Relaxed crystal structures

YCdSn2 (P4/mmm), relaxed in PBE:
{"group": "P4/mmm", "cell": {"a": 4.774, "c": 4.424}, "sites": [["Y", "1a", 0, 0, 0], ["Cd", "1c", 0.5, 0.5, 0], ["Sn", "2e", 0, 0.5, 0.5]]}

YCd3In4 (P4/mmm), relaxed in PBE:
{"group": "P4/mmm", "cell": {"a": 4.596, "c": 9.368}, "sites": [["Y", "1a", 0, 0, 0], ["Cd", "1c", 0.5, 0.5, 0], ["In", "4i", 0, 0.5, 0.2538], ["Cd", "1b", 0, 0, 0.5], ["Cd", "1d", 0.5, 0.5, 0.5]]}

YCdIn2 (P4/mmm), relaxed in PBE:
{"group": "P4/mmm", "cell": {"a": 4.645, "c": 4.545}, "sites": [["Y", "1a", 0, 0, 0], ["Cd", "1c", 0.5, 0.5, 0], ["In", "2e", 0, 0.5, 0.5]]}

Y3CdTe4 (Pm-3m), relaxed in PBE:
{"group": "Pm-3m", "cell": {"a": 6.21}, "sites": [["Cd", "1a", 0, 0, 0], ["Y", "3c", 0, 0.5, 0.5], ["Te", "1b", 0.5, 0.5, 0.5], ["Te", "3d", 0.5, 0, 0]]}
